Relaxed structures from a DFT study of O on C's site at the Si core of the basal 30° Shockley partial in SiC (P63mc)

They can include metastable forms and reference structures, such as a clean host or a free molecule. Learned potentials proposed many of the starting structures, and made any amorphous part.

The defect in the perfect supercell (C447OSi448, charge +1, net moment 1 μB), relaxed in r2SCAN:
896
Lattice="18.6574 -20.1532 -1.5388 18.6574 20.1532 1.5388 0 0 12.3107" pbc="T T T"
Si 17.763 -17.632 -0.015
C 17.768 -15.744 -0.005
Si 15.989 -15.114 -0.007
Si 21.32 -15.116 -0.003
C 15.992 -13.228 -0.005
C 21.321 -13.231 -0.002
Si 14.214 -12.595 -0.004
Si 19.545 -12.596 -0.005
Si 24.876 -12.598 -0.001
C 14.215 -10.702 -0.002
C 19.545 -10.703 -0.003
C 24.876 -10.704 -0.001
Si 10.662 -10.078 -0.001
Si 15.992 -10.077 -0.003
Si 21.322 -10.078 -0.002
Si 26.653 -10.078 -0.001
C 10.662 -8.189 0.001
C 15.992 -8.189 -0.001
C 21.323 -8.19 -0.002
C 26.653 -8.19 -0.001
Si 7.11 -7.56 0.002
Si 12.439 -7.558 0
Si 17.769 -7.558 -0.002
Si 23.099 -7.558 -0.002
Si 28.429 -7.558 -0.001
C 7.109 -5.664 0.004
C 12.439 -5.663 0.001
C 17.769 -5.663 -0.001
C 23.1 -5.664 -0.002
C 28.43 -5.663 -0.001
Si 5.335 -5.044 0.004
Si 10.663 -5.04 0.002
Si 15.993 -5.039 0
Si 21.323 -5.04 -0.002
Si 26.652 -5.04 -0.002
Si 31.982 -5.039 -0.001
C 5.33 -3.152 0.008
C 10.662 -3.151 0.003
C 15.992 -3.151 0
C 21.323 -3.151 -0.001
C 26.653 -3.151 -0.002
C 31.985 -3.149 -0.002
Si 3.557 -2.535 0.003
Si 8.887 -2.521 0.004
Si 14.216 -2.52 0.001
Si 19.546 -2.52 -0.001
Si 24.875 -2.52 -0.002
Si 30.204 -2.519 -0.003
C 3.515 -0.639 0.023
C 8.884 -0.626 0.005
C 14.215 -0.625 0.002
C 19.546 -0.625 0
C 24.876 -0.625 -0.002
C 30.206 -0.624 -0.004
C 35.492 -0.62 -0.027
Si 5.328 -0.003 0.013
Si 10.663 -0.001 0.003
Si 15.993 -0.001 0.001
Si 21.322 -0.001 -0.001
C 18.675 -18.303 1.51
Si 20.439 -17.637 1.546
C 15.102 -15.742 1.531
C 20.433 -15.749 1.536
Si 18.657 -15.115 1.531
C 13.327 -13.228 1.535
C 18.657 -13.23 1.534
C 23.986 -13.232 1.537
Si 16.88 -12.596 1.534
Si 22.211 -12.597 1.536
C 11.55 -10.702 1.538
C 16.881 -10.703 1.536
C 22.211 -10.704 1.536
Si 13.327 -10.078 1.537
Si 18.657 -10.077 1.536
Si 23.988 -10.078 1.537
C 7.997 -8.19 1.541
C 13.327 -8.19 1.538
C 18.658 -8.19 1.537
C 23.988 -8.19 1.537
C 29.319 -8.189 1.538
Si 9.775 -7.559 1.54
Si 15.104 -7.558 1.538
Si 20.434 -7.558 1.537
Si 25.764 -7.559 1.538
C 9.774 -5.664 1.541
C 15.104 -5.663 1.538
C 20.434 -5.664 1.537
C 25.765 -5.664 1.537
C 31.096 -5.663 1.538
Si 8 -5.042 1.543
Si 13.328 -5.04 1.539
Si 18.658 -5.039 1.538
Si 23.988 -5.04 1.537
Si 29.317 -5.04 1.537
C 7.998 -3.152 1.544
C 13.327 -3.151 1.54
C 18.658 -3.151 1.538
C 23.988 -3.151 1.537
C 29.319 -3.151 1.536
Si 6.225 -2.524 1.547
Si 11.552 -2.52 1.541
Si 16.881 -2.519 1.539
Si 22.211 -2.52 1.537
Si 27.54 -2.52 1.536
Si 32.868 -2.519 1.536
C 6.218 -0.628 1.547
C 11.55 -0.625 1.542
C 16.88 -0.625 1.539
C 22.211 -0.625 1.538
C 27.541 -0.625 1.536
C 32.876 -0.624 1.533
Si 8.001 -0.002 1.543
Si 13.328 -0.001 1.54
Si 18.657 -0.001 1.539
Si 23.987 -0.001 1.537
Si 29.316 -0.001 1.534
Si 34.644 0.007 1.525
C 2.636 1.848 1.543
C 7.994 1.885 1.542
C 13.326 1.888 1.54
C 18.657 1.888 1.539
C 23.987 1.888 1.537
C 29.318 1.888 1.534
C 34.65 1.888 1.528
Si 4.441 2.506 1.542
Si 9.774 2.519 1.541
Si 15.104 2.519 1.54
Si 20.434 2.519 1.538
Si 25.763 2.519 1.536
Si 31.092 2.52 1.532
C 4.433 4.399 1.54
C 9.771 4.413 1.54
C 15.103 4.414 1.54
C 20.434 4.414 1.539
C 25.764 4.413 1.536
C 31.095 4.414 1.533
Si 7.996 5.037 1.54
Si 13.327 5.037 1.54
Si 18.657 5.037 1.539
Si 23.987 5.037 1.538
Si 29.316 5.038 1.535
C 7.995 6.924 1.539
C 13.326 6.927 1.54
C 18.657 6.927 1.54
C 23.987 6.926 1.539
C 29.318 6.926 1.536
Si 11.55 7.557 1.539
Si 16.88 7.557 1.54
Si 22.211 7.556 1.54
Si 27.541 7.557 1.538
C 11.55 9.452 1.539
C 16.881 9.454 1.54
C 22.211 9.453 1.541
C 27.542 9.451 1.539
Si 13.326 10.075 1.539
Si 18.657 10.075 1.541
Si 23.989 10.073 1.54
C 13.327 11.965 1.539
C 18.659 11.968 1.544
C 23.989 11.964 1.542
Si 15.102 12.595 1.54
Si 20.435 12.594 1.543
C 15.104 14.492 1.54
C 20.437 14.497 1.547
Si 16.873 17.643 1.54
Si 2.743 -0.011 1.588
Si 18.664 15.123 1.555
C 18.676 17.058 1.575
O 1.096 -0.797 1.89
C 35.574 -0.638 3.047
Si 17.769 -17.644 3.069
C 17.772 -15.752 3.064
Si 15.991 -15.118 3.069
Si 21.323 -15.116 3.077
C 15.993 -13.231 3.072
C 21.322 -13.231 3.074
Si 14.215 -12.597 3.074
Si 19.545 -12.596 3.073
Si 24.876 -12.598 3.076
C 14.216 -10.703 3.075
C 19.546 -10.703 3.074
C 24.876 -10.704 3.076
Si 10.662 -10.078 3.077
Si 15.992 -10.077 3.075
Si 21.323 -10.078 3.075
Si 26.653 -10.079 3.077
C 10.662 -8.19 3.078
C 15.992 -8.19 3.076
C 21.323 -8.19 3.076
C 26.653 -8.19 3.077
Si 7.111 -7.561 3.08
Si 12.439 -7.558 3.077
Si 17.769 -7.558 3.076
Si 23.1 -7.558 3.076
Si 28.429 -7.559 3.077
C 7.111 -5.666 3.082
C 12.439 -5.664 3.078
C 17.769 -5.663 3.076
C 23.1 -5.664 3.076
C 28.43 -5.664 3.076
Si 5.339 -5.047 3.086
Si 10.664 -5.041 3.08
Si 15.993 -5.039 3.077
Si 21.323 -5.04 3.076
Si 26.652 -5.04 3.076
Si 31.982 -5.041 3.077
C 5.34 -3.156 3.089
C 10.663 -3.151 3.081
C 15.992 -3.151 3.078
C 21.323 -3.151 3.076
C 26.653 -3.151 3.075
C 31.985 -3.151 3.075
Si 3.576 -2.531 3.103
Si 8.889 -2.521 3.083
Si 14.216 -2.52 3.079
Si 19.546 -2.52 3.077
Si 24.875 -2.52 3.076
Si 30.205 -2.52 3.075
C 3.58 -0.632 3.109
C 8.885 -0.626 3.082
C 14.215 -0.625 3.079
C 19.545 -0.625 3.077
C 24.876 -0.625 3.075
C 30.208 -0.625 3.073
Si 5.357 -0.001 3.097
Si 10.664 -0.001 3.081
Si 15.993 -0.001 3.078
Si 21.322 -0.001 3.076
Si 26.651 -0.001 3.074
Si 31.982 0 3.07
C 5.33 1.884 3.082
C 10.661 1.887 3.08
C 15.992 1.888 3.078
C 21.322 1.888 3.077
C 26.652 1.887 3.074
C 31.984 1.887 3.07
Si 7.111 2.52 3.08
Si 12.439 2.519 3.079
Si 17.769 2.519 3.078
Si 23.098 2.518 3.076
Si 28.427 2.519 3.073
Si 33.757 2.521 3.068
C 7.106 4.412 3.079
C 12.437 4.414 3.079
C 17.768 4.414 3.078
C 23.099 4.414 3.076
C 28.429 4.413 3.073
Si 5.329 5.034 3.078
Si 10.662 5.037 3.079
Si 15.992 5.037 3.078
Si 21.322 5.037 3.077
Si 26.651 5.037 3.075
Si 31.981 5.038 3.072
C 10.661 6.926 3.078
C 15.992 6.927 3.079
C 21.322 6.927 3.078
C 26.653 6.926 3.076
Si 8.884 7.556 3.078
Si 14.215 7.557 3.079
Si 19.545 7.556 3.079
Si 24.876 7.556 3.078
Si 30.206 7.557 3.075
C 8.884 9.451 3.077
C 14.215 9.453 3.078
C 19.546 9.453 3.08
C 24.877 9.452 3.079
Si 10.661 10.075 3.078
Si 15.992 10.075 3.079
Si 21.323 10.073 3.08
Si 26.654 10.074 3.078
C 15.993 11.967 3.079
C 21.324 11.966 3.082
Si 12.437 12.595 3.078
Si 17.769 12.594 3.081
Si 23.103 12.59 3.082
C 17.771 14.497 3.085
C 23.105 14.488 3.085
Si 15.989 15.112 3.079
Si 21.332 15.096 3.088
C 15.993 17.005 3.076
C 21.338 17.001 3.095
Si 19.579 17.557 3.134
C 18.658 -18.267 4.608
Si 20.435 -17.632 4.62
C 15.103 -15.741 4.606
C 20.434 -15.742 4.615
Si 18.657 -15.116 4.608
C 13.326 -13.228 4.612
C 18.656 -13.23 4.609
C 23.987 -13.229 4.615
Si 16.879 -12.595 4.611
Si 22.211 -12.596 4.614
C 11.55 -10.702 4.615
C 16.88 -10.702 4.613
C 22.211 -10.703 4.614
Si 13.327 -10.077 4.614
Si 18.657 -10.076 4.613
Si 23.988 -10.078 4.615
C 7.997 -8.19 4.619
C 13.327 -8.189 4.616
C 18.657 -8.189 4.614
C 23.988 -8.19 4.615
C 29.319 -8.189 4.616
Si 9.775 -7.559 4.618
Si 15.104 -7.558 4.615
Si 20.434 -7.558 4.615
Si 25.765 -7.559 4.615
C 9.775 -5.664 4.619
C 15.104 -5.663 4.616
C 20.434 -5.664 4.615
C 25.765 -5.664 4.615
C 31.096 -5.663 4.616
Si 8.001 -5.043 4.621
Si 13.328 -5.04 4.617
Si 18.658 -5.039 4.615
Si 23.988 -5.04 4.615
Si 29.317 -5.04 4.615
C 8.001 -3.153 4.623
C 13.328 -3.151 4.618
C 18.658 -3.151 4.616
C 23.988 -3.151 4.614
C 29.319 -3.151 4.613
Si 6.23 -2.523 4.628
Si 11.552 -2.52 4.62
Si 16.881 -2.519 4.617
Si 22.211 -2.52 4.615
Si 27.54 -2.52 4.614
Si 32.871 -2.522 4.613
C 0.901 -0.631 4.644
C 6.23 -0.628 4.631
C 11.55 -0.625 4.62
C 16.88 -0.625 4.617
C 22.21 -0.625 4.615
C 27.542 -0.625 4.613
C 32.883 -0.627 4.603
Si 2.681 0.001 4.644
Si 8.006 -0.001 4.625
Si 13.328 -0.001 4.618
Si 18.657 -0.001 4.616
Si 23.986 -0.001 4.614
Si 29.316 -0.001 4.611
Si 34.656 -0.002 4.608
C 2.668 1.884 4.621
C 7.996 1.887 4.62
C 13.326 1.888 4.618
C 18.657 1.888 4.617
C 23.987 1.888 4.614
C 29.318 1.888 4.611
C 34.653 1.882 4.602
Si 4.447 2.52 4.623
Si 9.775 2.519 4.619
Si 15.104 2.519 4.617
Si 20.434 2.519 4.616
Si 25.763 2.519 4.613
Si 31.092 2.52 4.609
C 4.441 4.41 4.618
C 9.772 4.413 4.618
C 15.103 4.414 4.617
C 20.433 4.414 4.616
C 25.764 4.413 4.614
C 31.094 4.413 4.61
Si 7.997 5.038 4.618
Si 13.327 5.037 4.617
Si 18.657 5.037 4.617
Si 23.987 5.037 4.615
Si 29.316 5.038 4.612
C 7.995 6.925 4.616
C 13.326 6.926 4.617
C 18.657 6.927 4.617
C 23.987 6.926 4.616
C 29.318 6.926 4.614
Si 11.55 7.557 4.617
Si 16.88 7.557 4.618
Si 22.211 7.556 4.617
Si 27.541 7.556 4.615
C 11.55 9.452 4.617
C 16.88 9.453 4.618
C 22.211 9.452 4.619
C 27.542 9.451 4.617
Si 13.326 10.075 4.617
Si 18.657 10.074 4.619
Si 23.989 10.073 4.618
C 13.327 11.965 4.617
C 18.658 11.966 4.62
C 23.99 11.963 4.62
Si 15.103 12.594 4.618
Si 20.436 12.589 4.622
C 15.105 14.491 4.618
C 20.437 14.488 4.625
Si 18.659 15.097 4.629
C 18.662 17.002 4.637
Si 16.877 17.62 4.615
Si 18.659 20.143 4.697
Si 17.763 -17.626 6.142
C 17.766 -15.736 6.144
Si 15.988 -15.111 6.146
C 15.991 -13.226 6.149
Si 19.546 -12.593 6.149
C 30.209 -0.625 6.147
C 35.541 -0.626 6.147
Si 31.984 0 6.145
C 31.984 1.887 6.145
Si 28.427 2.519 6.15
Si 33.758 2.52 6.145
Si 31.981 5.038 6.148
Si 21.323 -15.113 6.154
C 21.322 -13.228 6.152
Si 14.213 -12.594 6.151
Si 24.877 -12.596 6.155
C 14.215 -10.701 6.153
C 19.546 -10.701 6.151
C 24.876 -10.703 6.154
Si 10.661 -10.078 6.155
Si 15.991 -10.076 6.152
Si 21.323 -10.077 6.153
Si 26.653 -10.078 6.155
C 10.662 -8.189 6.156
C 15.992 -8.189 6.154
C 21.323 -8.19 6.154
C 26.653 -8.19 6.154
Si 7.11 -7.56 6.158
Si 12.439 -7.558 6.155
Si 17.769 -7.557 6.153
Si 23.1 -7.558 6.154
Si 28.43 -7.559 6.155
C 7.11 -5.665 6.159
C 12.439 -5.663 6.156
C 17.769 -5.663 6.154
C 23.1 -5.664 6.154
C 28.43 -5.664 6.154
Si 5.335 -5.043 6.162
Si 10.664 -5.041 6.158
Si 15.993 -5.039 6.155
Si 21.323 -5.039 6.154
Si 26.652 -5.04 6.154
Si 31.982 -5.041 6.155
C 5.335 -3.153 6.164
C 10.664 -3.151 6.159
C 15.992 -3.151 6.156
C 21.323 -3.151 6.154
C 26.653 -3.151 6.153
C 31.986 -3.15 6.152
Si 3.563 -2.523 6.171
Si 8.89 -2.521 6.162
Si 14.216 -2.519 6.157
Si 19.546 -2.52 6.155
Si 24.875 -2.52 6.153
Si 30.206 -2.52 6.151
C 3.562 -0.628 6.172
C 8.888 -0.626 6.163
C 14.215 -0.625 6.157
C 19.546 -0.625 6.155
C 24.875 -0.625 6.153
Si -0.001 0.002 6.169
Si 5.34 -0.001 6.167
Si 10.665 -0.001 6.16
Si 15.992 -0.001 6.156
Si 21.322 -0.001 6.154
Si 26.651 -0.001 6.151
C 5.332 1.886 6.16
C 10.661 1.887 6.158
C 15.991 1.888 6.156
C 21.322 1.888 6.154
C 26.652 1.887 6.151
Si 7.111 2.52 6.159
Si 12.439 2.519 6.157
Si 17.769 2.519 6.156
Si 23.098 2.518 6.154
C 7.107 4.412 6.157
C 12.438 4.414 6.156
C 17.768 4.414 6.156
C 23.099 4.414 6.154
C 28.429 4.413 6.151
Si 5.332 5.038 6.157
Si 10.662 5.037 6.157
Si 15.992 5.037 6.156
Si 21.322 5.037 6.155
Si 26.651 5.037 6.152
C 10.661 6.926 6.156
C 15.992 6.927 6.156
C 21.322 6.926 6.156
C 26.653 6.926 6.154
Si 8.884 7.557 6.155
Si 14.215 7.557 6.156
Si 19.545 7.556 6.157
Si 24.876 7.556 6.155
Si 30.206 7.557 6.152
C 8.884 9.451 6.155
C 14.215 9.452 6.156
C 19.546 9.453 6.158
C 24.877 9.451 6.157
Si 10.661 10.075 6.155
Si 15.991 10.074 6.157
Si 21.323 10.072 6.158
Si 26.654 10.074 6.156
C 15.992 11.965 6.157
C 21.324 11.963 6.16
Si 12.437 12.594 6.156
Si 17.768 12.59 6.161
Si 23.102 12.591 6.16
C 17.769 14.489 6.164
C 23.102 14.488 6.162
Si 15.99 15.11 6.158
Si 21.328 15.106 6.166
C 15.995 17.002 6.155
C 21.328 17 6.169
Si 19.555 17.623 6.184
Si 18.646 -20.143 7.667
C 18.652 -18.257 7.678
Si 20.43 -17.628 7.689
C 15.099 -15.735 7.683
C 20.431 -15.737 7.692
Si 18.654 -15.104 7.682
C 13.324 -13.225 7.69
C 18.657 -13.221 7.686
C 23.987 -13.229 7.694
Si 16.878 -12.592 7.688
Si 22.211 -12.596 7.692
C 11.549 -10.701 7.693
C 16.88 -10.7 7.691
C 22.21 -10.703 7.692
Si 13.326 -10.076 7.692
Si 18.657 -10.076 7.691
Si 23.988 -10.078 7.693
C 7.997 -8.19 7.696
C 13.327 -8.188 7.693
C 18.658 -8.189 7.692
C 23.988 -8.19 7.693
C 29.319 -8.189 7.694
Si 9.774 -7.559 7.695
Si 15.104 -7.557 7.693
Si 20.434 -7.558 7.692
Si 25.765 -7.559 7.693
C 9.774 -5.664 7.696
C 15.104 -5.663 7.694
C 20.434 -5.664 7.693
C 25.765 -5.664 7.692
C 31.096 -5.663 7.694
Si 7.999 -5.041 7.698
Si 13.328 -5.039 7.695
Si 18.658 -5.039 7.693
Si 23.988 -5.04 7.692
Si 29.318 -5.04 7.692
C 7.998 -3.152 7.7
C 13.327 -3.151 7.696
C 18.658 -3.151 7.693
C 23.988 -3.151 7.692
C 29.319 -3.151 7.69
Si 6.225 -2.522 7.703
Si 11.552 -2.52 7.698
Si 16.881 -2.519 7.694
Si 22.211 -2.52 7.693
Si 27.54 -2.52 7.691
Si 32.87 -2.52 7.691
C 0.891 -0.625 7.688
C 6.221 -0.627 7.705
C 11.55 -0.625 7.699
C 16.88 -0.625 7.695
C 22.211 -0.625 7.693
C 27.54 -0.625 7.689
C 32.869 -0.624 7.685
Si 2.667 0.001 7.704
Si 8 -0.001 7.701
Si 13.328 -0.001 7.697
Si 18.657 -0.001 7.694
Si 23.987 -0.001 7.692
Si 29.314 -0.001 7.686
Si 34.641 0.002 7.682
C 2.665 1.887 7.696
C 7.996 1.887 7.698
C 13.326 1.888 7.696
C 18.657 1.888 7.694
C 23.987 1.888 7.692
C 29.317 1.888 7.687
C 34.647 1.889 7.683
Si 4.444 2.52 7.697
Si 9.775 2.519 7.697
Si 15.104 2.519 7.695
Si 20.434 2.519 7.693
Si 25.763 2.518 7.691
Si 31.09 2.521 7.684
C 4.441 4.412 7.694
C 9.772 4.413 7.696
C 15.103 4.414 7.695
C 20.434 4.414 7.694
C 25.764 4.413 7.691
C 31.093 4.414 7.686
Si 7.997 5.038 7.696
Si 13.326 5.037 7.695
Si 18.657 5.037 7.695
Si 23.987 5.037 7.693
Si 29.316 5.038 7.689
C 7.995 6.925 7.694
C 13.326 6.926 7.695
C 18.657 6.927 7.696
C 23.988 6.926 7.694
C 29.318 6.926 7.691
Si 11.549 7.557 7.695
Si 16.88 7.557 7.695
Si 22.211 7.556 7.695
Si 27.541 7.557 7.693
C 11.549 9.452 7.694
C 16.88 9.453 7.696
C 22.211 9.452 7.697
C 27.542 9.451 7.694
Si 13.326 10.075 7.695
Si 18.657 10.074 7.697
Si 23.989 10.073 7.696
C 13.327 11.964 7.695
C 18.658 11.965 7.699
C 23.989 11.963 7.698
Si 15.102 12.594 7.696
Si 20.435 12.591 7.7
C 15.104 14.491 7.696
C 20.435 14.489 7.702
Si 18.658 15.107 7.704
C 18.658 16.998 7.707
Si 16.88 17.631 7.697
Si 17.748 -17.603 9.198
C 17.759 -15.719 9.214
Si 15.983 -15.104 9.222
Si 21.322 -15.114 9.23
C 15.988 -13.221 9.227
C 21.321 -13.229 9.231
Si 14.211 -12.592 9.229
Si 19.545 -12.594 9.228
Si 24.876 -12.598 9.233
C 14.214 -10.699 9.231
C 19.545 -10.702 9.23
C 24.876 -10.704 9.232
Si 10.661 -10.078 9.232
Si 15.991 -10.076 9.23
Si 21.322 -10.077 9.231
Si 26.653 -10.078 9.233
C 10.662 -8.189 9.234
C 15.992 -8.189 9.232
C 21.323 -8.19 9.231
C 26.653 -8.19 9.232
Si 7.109 -7.56 9.235
Si 12.439 -7.558 9.233
Si 17.769 -7.557 9.231
Si 23.1 -7.558 9.232
Si 28.43 -7.559 9.232
C 7.108 -5.664 9.237
C 12.439 -5.663 9.234
C 17.769 -5.663 9.232
C 23.1 -5.664 9.231
C 28.431 -5.663 9.232
Si 5.334 -5.042 9.238
Si 10.663 -5.04 9.235
Si 15.993 -5.039 9.233
Si 21.323 -5.039 9.232
Si 26.653 -5.04 9.231
Si 31.983 -5.04 9.233
C 5.331 -3.152 9.24
C 10.662 -3.151 9.236
C 15.992 -3.151 9.233
C 21.323 -3.151 9.232
C 26.654 -3.151 9.23
C 31.985 -3.15 9.23
Si 3.558 -2.521 9.24
Si 8.887 -2.521 9.238
Si 14.217 -2.519 9.235
Si 19.546 -2.52 9.232
Si 24.876 -2.52 9.231
Si 30.204 -2.52 9.229
C 3.553 -0.625 9.245
C 8.882 -0.626 9.241
C 14.215 -0.625 9.235
C 19.546 -0.625 9.233
C 24.876 -0.625 9.23
C 30.2 -0.625 9.224
C 35.532 -0.622 9.22
Si 5.332 -0.001 9.24
Si 10.662 -0.001 9.238
Si 15.993 -0.001 9.234
Si 21.322 -0.001 9.232
Si 26.652 -0.001 9.229
Si 31.97 0.001 9.22
C 5.329 1.886 9.237
C 10.66 1.887 9.236
C 15.992 1.888 9.234
C 21.322 1.888 9.232
C 26.652 1.887 9.229
C 31.978 1.889 9.222
Si 7.108 2.519 9.236
Si 12.439 2.519 9.235
Si 17.769 2.519 9.233
Si 23.099 2.518 9.231
Si 28.428 2.519 9.227
Si 33.749 2.526 9.218
C 7.106 4.412 9.234
C 12.437 4.413 9.235
C 17.768 4.414 9.233
C 23.099 4.414 9.232
C 28.43 4.413 9.229
Si 5.331 5.038 9.233
Si 10.661 5.037 9.235
Si 15.992 5.037 9.234
Si 21.322 5.037 9.233
Si 26.652 5.037 9.23
Si 31.979 5.041 9.225
C 10.661 6.926 9.234
C 15.992 6.927 9.234
C 21.322 6.927 9.234
C 26.653 6.926 9.232
Si 8.884 7.557 9.233
Si 14.215 7.557 9.234
Si 19.545 7.557 9.235
Si 24.876 7.556 9.233
Si 30.205 7.558 9.23
C 8.884 9.451 9.233
C 14.215 9.453 9.234
C 19.545 9.454 9.236
C 24.877 9.452 9.235
Si 10.661 10.075 9.233
Si 15.991 10.075 9.235
Si 21.323 10.074 9.236
Si 26.654 10.074 9.234
C 15.992 11.966 9.235
C 21.323 11.964 9.238
Si 12.438 12.595 9.233
Si 17.768 12.594 9.238
Si 23.101 12.592 9.237
C 17.769 14.491 9.241
C 23.101 14.489 9.238
Si 15.991 15.112 9.236
Si 21.326 15.111 9.24
C 15.992 17.003 9.233
C 21.324 17.002 9.243
Si 19.548 17.633 9.243
C 18.637 -18.208 10.736
C 0.889 -0.62 10.73
Si 34.619 0.01 10.741
Si 20.426 -17.633 10.764
C 15.103 -15.737 10.764
C 20.432 -15.745 10.771
Si 18.652 -15.115 10.762
C 13.325 -13.226 10.768
C 18.656 -13.229 10.767
C 23.985 -13.232 10.772
Si 16.878 -12.594 10.767
Si 22.21 -12.597 10.77
C 11.549 -10.701 10.771
C 16.88 -10.701 10.769
C 22.21 -10.704 10.77
Si 13.326 -10.076 10.77
Si 18.657 -10.077 10.769
Si 23.988 -10.078 10.771
C 7.997 -8.189 10.774
C 13.327 -8.189 10.771
C 18.657 -8.189 10.77
C 23.988 -8.19 10.771
C 29.319 -8.189 10.771
Si 9.774 -7.559 10.773
Si 15.104 -7.557 10.771
Si 20.434 -7.558 10.77
Si 25.764 -7.559 10.771
C 9.774 -5.663 10.774
C 15.104 -5.663 10.771
C 20.434 -5.664 10.77
C 25.765 -5.664 10.77
C 31.096 -5.662 10.771
Si 7.999 -5.041 10.775
Si 13.328 -5.039 10.773
Si 18.658 -5.039 10.771
Si 23.988 -5.04 10.77
Si 29.317 -5.04 10.77
C 7.995 -3.151 10.777
C 13.327 -3.151 10.773
C 18.658 -3.151 10.771
C 23.988 -3.151 10.77
C 29.319 -3.15 10.769
Si 6.221 -2.523 10.778
Si 11.552 -2.52 10.775
Si 16.881 -2.519 10.772
Si 22.211 -2.52 10.77
Si 27.54 -2.52 10.769
Si 32.868 -2.517 10.768
C 6.208 -0.628 10.784
C 11.55 -0.625 10.775
C 16.881 -0.625 10.773
C 22.211 -0.625 10.771
C 27.541 -0.625 10.769
C 32.855 -0.623 10.756
Si 2.659 0.006 10.772
Si 7.995 -0.002 10.78
Si 13.328 -0.001 10.774
Si 18.658 -0.001 10.772
Si 23.987 -0.001 10.77
Si 29.315 -0.001 10.767
C 2.66 1.887 10.773
C 7.992 1.885 10.776
C 13.326 1.888 10.773
C 18.657 1.888 10.772
C 23.987 1.888 10.77
C 29.317 1.888 10.767
C 34.639 1.896 10.755
Si 4.441 2.519 10.772
Si 9.773 2.518 10.775
Si 15.104 2.519 10.773
Si 20.434 2.519 10.771
Si 25.763 2.518 10.769
Si 31.091 2.521 10.764
C 4.439 4.41 10.771
C 9.771 4.412 10.774
C 15.103 4.414 10.773
C 20.434 4.414 10.772
C 25.764 4.413 10.769
C 31.094 4.414 10.766
Si 7.995 5.037 10.773
Si 13.326 5.037 10.773
Si 18.657 5.037 10.772
Si 23.987 5.037 10.771
Si 29.316 5.038 10.768
C 7.995 6.924 10.773
C 13.326 6.927 10.773
C 18.657 6.927 10.773
C 23.987 6.926 10.772
C 29.318 6.926 10.769
Si 11.55 7.557 10.773
Si 16.88 7.557 10.773
Si 22.211 7.556 10.773
Si 27.541 7.557 10.771
C 11.55 9.452 10.772
C 16.881 9.454 10.774
C 22.211 9.453 10.774
C 27.542 9.452 10.772
Si 13.326 10.075 10.773
Si 18.657 10.076 10.775
Si 23.989 10.074 10.774
C 13.327 11.965 10.773
C 18.657 11.969 10.778
C 23.988 11.964 10.775
Si 15.103 12.596 10.774
Si 20.435 12.594 10.776
C 15.105 14.492 10.775
C 20.434 14.492 10.778
Si 18.659 15.115 10.778
C 18.657 17.006 10.783
Si 16.878 17.635 10.771
Si 37.183 0.11 12.094
Si 26.651 -0.001 12.308
Si 31.979 0.001 12.302
C 5.322 1.881 12.314
C 10.66 1.887 12.313
C 15.992 1.888 12.311
C 21.322 1.888 12.31
C 26.652 1.887 12.307
C 31.982 1.889 12.304
Si 7.107 2.517 12.314
Si 12.439 2.519 12.312
Si 17.769 2.519 12.311
Si 23.099 2.518 12.309
Si 28.427 2.519 12.306
Si 33.754 2.525 12.298
C 7.103 4.41 12.312
C 12.437 4.413 12.312
C 17.768 4.414 12.311
C 23.099 4.414 12.309
C 28.429 4.413 12.307
Si 5.328 5.034 12.311
Si 10.661 5.037 12.312
Si 15.992 5.037 12.311
Si 21.322 5.037 12.31
Si 26.652 5.037 12.308
Si 31.98 5.04 12.305
C 10.661 6.926 12.311
C 15.992 6.927 12.312
C 21.322 6.927 12.311
C 26.653 6.926 12.309
Si 8.884 7.556 12.311
Si 14.215 7.557 12.312
Si 19.545 7.557 12.312
Si 24.876 7.556 12.31
Si 30.205 7.558 12.308
C 8.884 9.451 12.31
C 14.216 9.454 12.312
C 19.546 9.454 12.313
C 24.877 9.452 12.312
Si 10.661 10.075 12.311
Si 15.993 10.077 12.312
Si 21.323 10.074 12.313
Si 26.654 10.074 12.311
C 15.995 11.97 12.313
C 21.323 11.967 12.315
Si 12.437 12.595 12.311
Si 17.771 12.6 12.318
Si 23.101 12.593 12.314
C 17.774 14.507 12.325
C 23.1 14.491 12.316
Si 15.99 15.117 12.314
Si 21.325 15.111 12.314
C 15.996 17.007 12.313
C 21.321 17.004 12.318
Si 19.55 17.642 12.312
